Relaxed crystal structures

Ag6MgS4 (P42/nmc), relaxed in r2SCAN:
{"group": "P4_2/nmc", "origin": 2, "cell": {"a": 8.586, "c": 6.418}, "sites": [["Ag", "4d", 0.25, 0.25, 0.1175], ["Ag", "8f", 0.565, 0.435, 0.25], ["Mg", "2a", 0.75, 0.25, 0.75], ["S", "8g", 0.25, 0.5186, 0.0386]]}

Mg2Al2S5 (P-3m1), relaxed in r2SCAN:
{"group": "P-3m1", "cell": {"a": 3.687, "c": 15.459}, "sites": [["Mg", "2d", "1/3", "2/3", 0.0976], ["Al", "2d", "1/3", "2/3", 0.6746], ["S", "1a", 0, 0, 0], ["S", "2d", "1/3", "2/3", 0.3867], ["S", "2d", "1/3", "2/3", 0.8141]]}
